Relaxed structures from a DFT study of interstitial H in amorphous Ga-Zn oxide (Ga:Zn = 1:2)

They can include metastable forms and reference structures, such as a clean host or a free molecule. Learned potentials proposed many of the starting structures, and made any amorphous part.

A periodic cell (Ga24HO84Zn48, charge -1), relaxed in HSE06:
157
Lattice="12.5407 0 0 0 12.5407 0 0 0 12.5407" pbc="T T T"
O 11.815 0.676 0.112
Zn 11.246 7.244 0.06
O 6.951 11.563 0.055
Ga 7.221 7.761 0.219
O 0.341 10.404 0.439
O 6.807 3.077 0.459
Zn 1.017 3.936 0.546
O 8.886 1.272 0.629
Ga 5.563 10.499 0.567
O 4.512 1.462 0.942
Ga 10.194 4.694 1.014
O 1.946 5.61 0.953
O 9.659 6.441 0.951
O 9.975 10.955 1.089
Ga 11.662 11.606 1.053
Zn 2.645 1.033 1.163
Zn 7.081 4.823 1.25
Ga 3.21 6.929 1.293
Zn 8.347 11.95 1.317
O 11.915 4.483 1.622
Zn 0.721 8.981 1.644
O 12.275 7.374 1.678
Zn 12.102 1.731 1.767
O 1.422 2.46 1.866
O 2.58 8.454 2.018
O 7.364 7.963 2.057
O 8.909 3.955 2.213
Ga 8.907 2.086 2.264
O 4.719 6.702 2.332
O 5.283 10.051 2.321
O 2.446 11.988 2.255
Zn 5.44 2.066 2.501
Ga 0.219 5.878 2.589
O 4.145 3.598 2.737
Zn 9.199 7.344 2.706
O 12.221 12.344 2.681
Ga 5.712 8.3 2.839
O 10.556 1.748 2.982
O 7.3 1.73 3.092
O 6.636 4.906 3.125
Zn 4.082 11.345 3.11
Ga 2.351 3.38 3.199
O 7.97 11.455 3.256
Ga 4.861 5.156 3.407
O 1.551 4.98 3.545
O 0.586 9.754 3.474
O 10.002 8.871 3.557
Ga 1.217 11.505 3.569
O 5.111 0.346 3.833
Zn 2.414 8.922 3.885
Ga 8.21 4.579 3.972
Ga 6.958 0.192 4.075
Ga 11.186 0.454 4.213
O 9.225 6.03 4.176
Ga 9.055 10.255 4.239
O 12.248 6.658 4.313
Zn 11.776 8.588 4.255
O 2.866 10.738 4.531
O 5.338 8.35 4.611
O 2.508 2.426 4.769
O 10.31 11.468 4.924
O 4.146 5.399 5.022
O 0.388 12.387 5.07
Zn 4.109 1.221 5.249
Zn 1.348 5.958 5.244
O 8.155 3.477 5.432
Zn 10.715 6.071 5.413
O 2.272 7.748 5.407
O 10.632 1.398 5.732
Zn 4.228 7.194 5.666
O 8.164 9.721 5.743
O 7.334 0.623 5.818
Zn 1.296 1.344 5.87
O 5.098 2.731 5.91
Zn 3.486 3.852 5.97
Zn 6.294 9.281 5.996
O 11.436 4.392 6.102
Ga 6.851 2.42 6.233
Zn 9.994 3.105 6.224
O 12.251 9.151 6.194
Zn 11.921 11.045 6.202
Zn 3.397 11.056 6.347
Zn 9.402 0.109 6.359
O 2.97 0.442 6.661
O 1.84 4.713 6.739
Ga 1.409 8.587 6.84
O 5.343 10.826 6.838
O 10.162 6.949 7.09
Zn 8.666 8.282 7.08
Ga 0.187 3.945 7.317
O 0.565 2.171 7.417
O 6.795 8.029 7.447
O 4.077 7.02 7.544
O 2.278 10.005 7.547
Zn 6.923 11.717 7.52
O 0.849 7.134 7.821
Zn 11.383 8.338 7.823
O 11.302 11.71 7.87
O 8.658 12.155 7.985
O 6.795 2.221 8.085
O 9.462 3.441 8.085
Zn 2.594 6.032 8.076
Zn 10.049 5.316 8.318
Zn 12.037 0.858 8.41
Ga 2.692 0.831 8.464
Ga 5.518 7.411 8.574
O 9.66 9.242 8.565
Zn 4.854 10.572 8.749
O 11.924 4.598 8.91
Ga 9.861 11.07 8.857
O 3.38 2.453 8.956
Ga 8.264 2.627 9.138
H 12.305 9.137 9.064
O 1.175 0.14 9.248
Zn 5.254 2.304 9.18
Zn 1.882 10.83 9.272
O 3.684 11.981 9.274
Zn 0.314 6.178 9.455
O 4.993 8.875 9.646
O 6.61 11.162 9.559
O 5.918 6.089 9.721
O 2.216 5.414 9.833
O 9.343 6.202 9.855
O 11.455 1.621 10.085
Zn 9.608 8.024 10.143
Zn 2.607 3.591 10.373
Zn 7.657 5.596 10.42
O 8.511 1.361 10.532
Zn 11.535 3.484 10.544
O 7.55 3.685 10.465
Zn 6.704 9.53 10.564
O 9.825 11.412 10.638
O 5.504 1.286 10.84
Zn 0.167 8.903 10.75
O 1.958 9.665 10.812
Zn 7.129 12.514 10.834
Zn 4.016 0.011 11.13
Zn 0.626 1.148 11.101
O 0.177 6.905 11.207
Zn 3.811 8.93 11.241
Zn 10.281 0.631 11.296
O 0.891 3.213 11.338
Zn 4.955 5.732 11.338
O 10.907 8.729 11.441
O 4.244 3.919 11.486
O 8.211 8.68 11.463
Zn 1.925 6.237 11.583
O 2.234 0.409 11.904
Ga 8.336 2.699 11.911
O 10.016 3.66 12.029
O 3.642 7.102 12.014
Zn 9.635 10.05 11.987
Ga 5.22 2.558 12.196
O 4.038 10.852 12.156
O 6.809 6.023 12.34
O 5.772 8.844 12.319
Zn 2.055 11.029 12.4

A periodic cell (Ga24HO84Zn48, charge -1), relaxed in r2SCAN:
157
Lattice="12.5407 0 0 0 12.5407 0 0 0 12.5407" pbc="T T T"
O 11.848 0.768 0.104
Zn 0.767 4.505 0.073
O 6.942 11.57 0.091
Ga 7.485 7.64 0.237
O 0.418 10.337 0.416
Zn 2.225 11.049 0.424
O 6.742 3.032 0.459
O 8.838 1.203 0.614
Ga 5.63 10.445 0.614
O 9.428 6.457 0.892
Ga 10.054 4.69 0.957
O 10.09 10.902 0.955
Ga 11.747 11.675 0.999
O 4.464 1.384 1.08
Zn 2.556 1.123 1.209
O 1.736 5.728 1.194
Zn 7.043 4.779 1.259
Zn 8.449 11.859 1.262
Ga 3.104 6.924 1.359
O 11.782 4.38 1.584
Zn 12.032 2.087 1.657
O 12.027 7.301 1.675
Zn 0.559 8.855 1.698
O 1.374 2.405 1.955
O 2.501 8.505 2.021
O 7.38 7.924 2.087
Ga 8.866 2.047 2.238
O 8.832 3.922 2.21
O 2.482 11.899 2.231
O 5.27 10 2.345
O 4.638 6.724 2.401
Ga 0.216 5.814 2.539
Zn 5.398 2.09 2.608
O 4.1 3.621 2.739
Zn 9.23 7.348 2.707
O 12.252 12.27 2.668
O 10.543 1.711 2.889
Ga 5.734 8.252 2.879
O 7.272 1.725 3.114
O 6.581 4.897 3.134
Ga 2.294 3.361 3.205
Zn 4.121 11.314 3.174
O 8.018 11.428 3.218
Ga 4.812 5.163 3.453
O 0.578 9.725 3.488
O 10.022 8.865 3.563
Ga 1.214 11.48 3.58
O 1.386 4.858 3.664
O 5.123 0.306 3.887
Zn 2.392 8.918 3.913
Ga 8.171 4.548 3.966
Ga 6.986 0.152 4.057
Ga 11.216 0.448 4.128
O 9.195 6.006 4.117
O 12.28 6.715 4.3
Zn 11.765 8.612 4.324
Ga 9.077 10.243 4.258
O 2.866 10.744 4.568
O 5.375 8.369 4.668
O 2.563 2.465 4.824
O 10.357 11.448 4.913
O 4.063 5.464 5.056
O 0.436 12.416 5.056
Zn 1.39 6.016 5.198
Zn 4.151 1.272 5.269
Zn 10.704 6.065 5.29
O 8.152 3.465 5.442
O 2.252 7.803 5.498
O 10.62 1.384 5.636
Zn 4.228 7.256 5.723
O 7.385 0.571 5.806
O 5.158 2.813 5.834
O 8.184 9.7 5.759
Zn 1.332 1.361 5.881
Zn 3.477 3.888 6.02
O 11.376 4.411 6.006
Zn 6.303 9.349 6.065
Ga 6.867 2.373 6.247
Zn 10.002 3.077 6.16
O 12.271 9.211 6.234
Zn 11.961 11.12 6.201
Zn 9.415 0.105 6.316
Zn 3.47 11.133 6.359
O 3.045 0.519 6.715
O 1.829 4.874 6.785
Ga 1.425 8.687 6.93
O 5.378 10.889 6.916
O 10.07 6.881 6.981
Zn 8.671 8.268 7.073
Ga 0.158 4.062 7.222
O 0.503 2.296 7.284
O 6.803 8.082 7.528
O 4 7.143 7.608
O 2.328 10.111 7.574
Zn 6.937 11.884 7.625
Zn 11.394 8.136 7.676
O 11.501 11.85 7.891
O 8.777 12.08 7.98
O 6.798 1.948 8.072
O 9.459 3.339 8.05
Zn 2.499 6.148 8.141
O 0.682 7.429 8.131
Zn 10.015 5.244 8.214
Zn 12.068 1.099 8.444
Ga 2.947 1.051 8.507
O 9.917 9.194 8.525
Ga 5.508 7.405 8.614
O 11.908 4.721 8.772
Zn 4.849 10.572 8.812
Ga 10.074 11.059 8.795
O 3.626 2.7 8.912
Zn 1.688 11.231 9.024
Ga 8.302 2.43 9.068
O 1.315 0.604 9.259
O 3.64 11.981 9.301
Zn 5.497 2.676 9.475
O 6.643 11.159 9.591
O 5.817 5.994 9.697
O 9.165 6.138 9.679
Zn 0.223 6.156 9.744
O 5.065 8.877 9.721
O 2.205 5.63 9.954
O 0.353 10.317 9.978
O 11.41 1.826 10.109
Zn 9.69 7.883 10.053
H 12.141 10.88 10.229
O 7.286 3.488 10.288
Zn 7.572 5.429 10.343
Zn 2.674 3.727 10.364
O 8.508 1.252 10.538
Zn 11.51 3.703 10.564
Zn 6.898 9.535 10.57
O 10.265 11.354 10.593
O 5.413 1.213 10.924
Zn 7.004 12.527 10.895
Zn 0.709 1.251 11.141
Zn 2.04 7.137 11.191
Zn 3.921 12.461 11.17
Zn 10.344 0.667 11.261
O 1.073 3.18 11.295
O 11.122 8.434 11.305
Zn 0.488 8.929 11.273
O 11.976 5.514 11.433
Zn 5.002 5.661 11.42
O 8.406 8.641 11.431
O 4.312 3.863 11.481
Zn 4.211 8.772 11.453
Ga 8.208 2.598 11.894
Zn 9.96 9.909 11.874
O 2.22 0.285 12.019
O 9.725 3.68 11.994
O 3.75 7.008 12.138
O 4.011 10.645 12.182
Ga 5.123 2.454 12.306
O 6.848 5.956 12.3
O 6.017 8.817 12.342
Zn 11.181 6.953 12.518

A periodic cell (Ga24HO84Zn48, charge -1), relaxed in HSE06:
157
Lattice="12.5407 0 0 0 12.5407 0 0 0 12.5407" pbc="T T T"
O 11.847 0.697 0.078
Zn 0.69 4.396 0.143
O 6.921 11.569 0.095
Ga 7.434 7.674 0.229
O 0.434 10.344 0.413
Zn 2.21 11.107 0.393
O 6.76 3.038 0.476
Ga 5.597 10.451 0.595
O 8.828 1.189 0.651
O 1.731 5.849 0.929
O 9.449 6.43 0.926
Ga 10.081 4.679 0.997
O 10.066 10.877 0.953
Ga 11.727 11.616 0.988
O 4.485 1.42 1.075
Zn 2.587 1.165 1.196
Zn 7.08 4.794 1.257
Zn 8.427 11.845 1.274
Ga 3.159 6.912 1.388
O 11.805 4.461 1.641
Zn 12.094 1.847 1.711
O 12.044 7.366 1.674
Zn 0.64 8.868 1.666
O 1.38 2.453 1.942
O 7.36 7.947 2.076
O 2.535 8.467 2.073
O 8.86 3.911 2.247
O 2.474 11.939 2.218
Ga 8.883 2.045 2.259
O 5.249 10.011 2.328
O 4.671 6.711 2.427
Ga 0.206 5.887 2.515
Zn 5.439 2.112 2.59
O 12.244 12.304 2.637
O 4.12 3.629 2.749
Zn 9.2 7.344 2.712
O 10.554 1.704 2.92
Ga 5.724 8.274 2.884
O 7.292 1.726 3.138
O 6.598 4.875 3.131
Ga 2.31 3.411 3.189
Zn 4.117 11.346 3.159
O 8.002 11.431 3.244
O 1.587 5.056 3.489
Ga 4.842 5.156 3.476
O 0.582 9.751 3.466
O 10.007 8.86 3.567
Ga 1.212 11.499 3.558
O 5.121 0.327 3.889
Zn 2.394 8.949 3.936
Ga 8.172 4.539 3.982
Ga 6.978 0.164 4.076
O 9.165 6.013 4.138
Ga 11.2 0.442 4.159
O 12.272 6.689 4.287
Zn 11.774 8.605 4.273
Ga 9.066 10.235 4.261
O 2.858 10.782 4.551
O 5.352 8.387 4.665
O 2.529 2.53 4.814
O 10.35 11.44 4.908
O 0.42 12.433 5.027
O 4.134 5.457 5.088
Zn 4.132 1.314 5.248
Zn 1.402 6.022 5.167
Zn 10.693 6.036 5.283
O 8.148 3.464 5.46
O 2.253 7.81 5.498
O 10.598 1.368 5.665
Zn 4.224 7.252 5.735
O 7.366 0.577 5.826
O 8.181 9.685 5.757
Zn 1.323 1.38 5.864
O 5.153 2.813 5.86
Zn 3.486 3.913 6.046
O 11.398 4.384 5.97
Zn 6.303 9.334 6.065
Zn 10.004 3.074 6.181
O 12.274 9.2 6.204
Zn 11.958 11.107 6.183
Zn 9.383 0.088 6.313
Ga 6.862 2.383 6.269
Zn 3.465 11.149 6.349
O 3.031 0.539 6.688
O 1.816 4.905 6.771
Ga 1.418 8.686 6.921
O 5.37 10.875 6.912
O 10.073 6.862 6.971
Zn 8.664 8.242 7.069
Ga 0.16 4.074 7.215
O 0.503 2.309 7.275
O 6.792 8.057 7.518
O 2.307 10.125 7.542
O 3.986 7.135 7.619
Zn 11.396 8.122 7.645
Zn 6.941 11.84 7.636
O 11.516 11.824 7.884
O 8.781 12.027 7.973
O 6.805 2.002 8.093
O 9.463 3.342 8.069
O 0.687 7.449 8.136
Zn 10.008 5.248 8.23
Zn 2.468 6.178 8.189
Zn 12.068 1.092 8.422
Ga 2.935 1.05 8.485
O 9.925 9.171 8.511
Ga 5.496 7.396 8.609
O 11.909 4.732 8.759
Zn 4.835 10.569 8.804
Ga 10.091 11.029 8.78
O 3.61 2.687 8.91
Zn 1.667 11.226 9.002
Ga 8.299 2.461 9.099
O 1.311 0.594 9.234
O 3.63 11.988 9.277
Zn 5.482 2.687 9.481
O 6.623 11.168 9.592
O 5.819 5.994 9.691
O 9.144 6.146 9.671
O 5.055 8.873 9.707
Zn 0.228 6.139 9.771
O 2.179 5.611 9.989
O 0.388 10.301 10.014
O 11.415 1.816 10.091
Zn 9.671 7.884 10.057
O 7.309 3.493 10.333
H 12.153 10.832 10.252
Zn 2.665 3.724 10.374
Zn 7.565 5.436 10.361
O 8.515 1.259 10.553
Zn 11.531 3.689 10.555
Zn 6.864 9.535 10.563
O 10.276 11.327 10.573
O 5.422 1.219 10.923
Zn 7.007 12.53 10.9
Zn 0.706 1.236 11.116
Zn 3.926 12.471 11.14
Zn 10.355 0.641 11.221
Zn 0.498 8.853 11.238
O 1.069 3.152 11.309
O 11.104 8.417 11.299
O 4.343 3.855 11.445
Zn 4.992 5.676 11.409
O 8.377 8.647 11.429
Zn 4.162 8.766 11.423
O 11.954 5.478 11.453
Zn 1.915 6.907 11.507
Ga 8.233 2.59 11.926
Zn 9.949 9.893 11.863
O 2.243 0.33 12.009
O 9.75 3.65 12.054
O 3.792 7.029 12.164
O 3.99 10.652 12.158
Ga 5.155 2.467 12.295
O 6.851 5.976 12.308
O 5.989 8.837 12.323
Zn 11.181 6.949 12.528

A periodic cell (Ga24O84Zn48), relaxed in r2SCAN:
156
Lattice="12.5407 0 0 0 12.5407 0 0 0 12.5407" pbc="T T T"
O 6.948 11.492 0.024
O 11.795 0.666 0.088
Ga 7.266 7.694 0.205
Zn 2.168 11.11 0.255
O 6.799 3.034 0.445
O 0.358 10.376 0.413
Zn 0.928 3.952 0.513
Ga 5.566 10.423 0.549
O 8.861 1.198 0.617
O 9.554 6.409 0.893
O 4.514 1.429 0.964
Ga 10.148 4.66 0.988
O 9.982 10.862 1.034
Ga 11.632 11.605 1.024
O 1.844 5.636 1.073
Zn 2.64 1.123 1.183
Zn 7.053 4.787 1.23
Ga 3.159 6.937 1.329
Zn 8.352 11.88 1.284
O 11.862 4.447 1.635
Zn 12.059 1.751 1.742
O 12.152 7.365 1.661
Zn 0.635 8.93 1.694
O 1.381 2.462 1.873
O 7.357 7.929 2.049
O 2.522 8.471 2.05
Ga 8.871 2.033 2.243
O 8.868 3.904 2.181
O 2.443 11.921 2.175
O 4.684 6.69 2.339
O 5.263 10.006 2.308
Zn 5.431 2.075 2.517
Ga 0.229 5.866 2.54
O 12.226 12.318 2.644
O 4.11 3.581 2.737
Zn 9.198 7.314 2.668
Ga 5.711 8.264 2.846
O 10.528 1.71 2.971
O 7.271 1.705 3.104
O 6.597 4.862 3.107
Zn 4.092 11.307 3.111
Ga 2.316 3.372 3.215
O 7.961 11.412 3.225
Ga 4.829 5.138 3.419
O 9.984 8.838 3.528
O 0.552 9.745 3.479
O 1.505 4.95 3.587
Ga 1.21 11.486 3.555
O 5.084 0.31 3.841
Ga 8.183 4.522 3.938
Zn 2.369 8.903 3.935
Ga 6.939 0.143 4.056
O 9.208 5.977 4.099
Ga 11.183 0.425 4.191
Ga 9.036 10.212 4.229
O 12.238 6.657 4.292
Zn 11.736 8.564 4.253
O 2.845 10.742 4.522
O 5.308 8.344 4.622
O 2.498 2.433 4.799
O 10.304 11.429 4.904
O 4.113 5.406 5.042
O 0.388 12.377 5.042
Zn 1.316 5.95 5.234
Zn 4.108 1.214 5.256
Zn 10.694 5.957 5.309
O 8.16 3.429 5.411
O 2.213 7.743 5.482
O 10.665 1.341 5.748
Zn 4.188 7.205 5.679
O 8.148 9.659 5.735
O 7.351 0.565 5.805
Zn 1.278 1.324 5.864
O 5.1 2.733 5.899
Zn 3.462 3.849 5.983
O 11.466 4.318 6.018
Zn 6.26 9.29 6.006
Ga 6.852 2.373 6.22
Zn 10 3.058 6.176
O 12.232 9.139 6.16
Zn 11.915 11.039 6.176
Zn 9.358 0.093 6.303
Zn 3.397 11.074 6.345
O 2.963 0.45 6.666
O 1.811 4.797 6.79
O 5.337 10.841 6.843
Ga 1.381 8.631 6.903
O 10.007 6.784 6.975
Zn 8.619 8.199 7.038
Ga 0.17 3.924 7.306
O 0.615 2.162 7.435
O 6.76 8.07 7.502
Zn 6.955 11.683 7.547
O 3.991 7.098 7.567
Zn 11.3 8.107 7.583
O 2.251 10.067 7.559
O 11.481 11.623 7.923
O 8.743 12.017 7.946
O 9.447 3.348 8.037
O 6.801 2.074 8.068
O 0.567 7.456 8.104
Zn 2.66 5.964 8.155
Zn 9.979 5.219 8.289
Zn 12.047 0.859 8.417
Ga 2.694 0.889 8.461
O 9.852 9.124 8.506
Ga 5.465 7.43 8.603
Zn 4.846 10.586 8.754
Ga 9.991 10.982 8.811
O 3.405 2.515 8.94
O 11.877 4.591 8.851
Ga 8.273 2.528 9.113
Zn 5.272 2.267 9.17
O 1.199 0.196 9.301
Zn 1.904 10.898 9.301
O 3.694 12.013 9.275
Zn 0.235 6.175 9.511
O 6.633 11.127 9.553
O 5.808 6.054 9.718
O 4.949 8.895 9.67
O 9.231 6.131 9.791
O 2.167 5.438 9.865
O 11.444 1.661 10.063
Zn 9.627 7.918 10.071
Zn 2.602 3.595 10.393
O 7.505 3.594 10.417
Zn 7.555 5.514 10.388
O 8.509 1.265 10.521
Zn 11.558 3.541 10.558
Zn 6.711 9.496 10.568
O 10.049 11.307 10.603
O 1.907 9.601 10.717
Zn 7.058 12.498 10.845
O 5.464 1.258 10.851
Zn 0.633 1.138 11.104
Zn 10.3 0.595 11.223
Zn 3.743 8.909 11.232
Zn 0.179 9.277 11.204
Zn 3.964 12.527 11.15
O 0.913 3.16 11.339
O 11.018 8.616 11.33
Zn 4.875 5.745 11.371
O 12.424 6.151 11.377
O 8.27 8.622 11.423
O 4.194 3.924 11.551
Zn 1.772 6.209 11.646
Ga 8.321 2.637 11.892
Zn 9.665 9.96 11.926
O 2.225 0.39 11.968
O 9.983 3.612 12.011
O 3.502 7.094 12.024
Ga 5.192 2.543 12.203
O 4.007 10.78 12.161
O 6.759 5.976 12.31
O 5.801 8.772 12.288
Zn 11.191 7.075 12.539
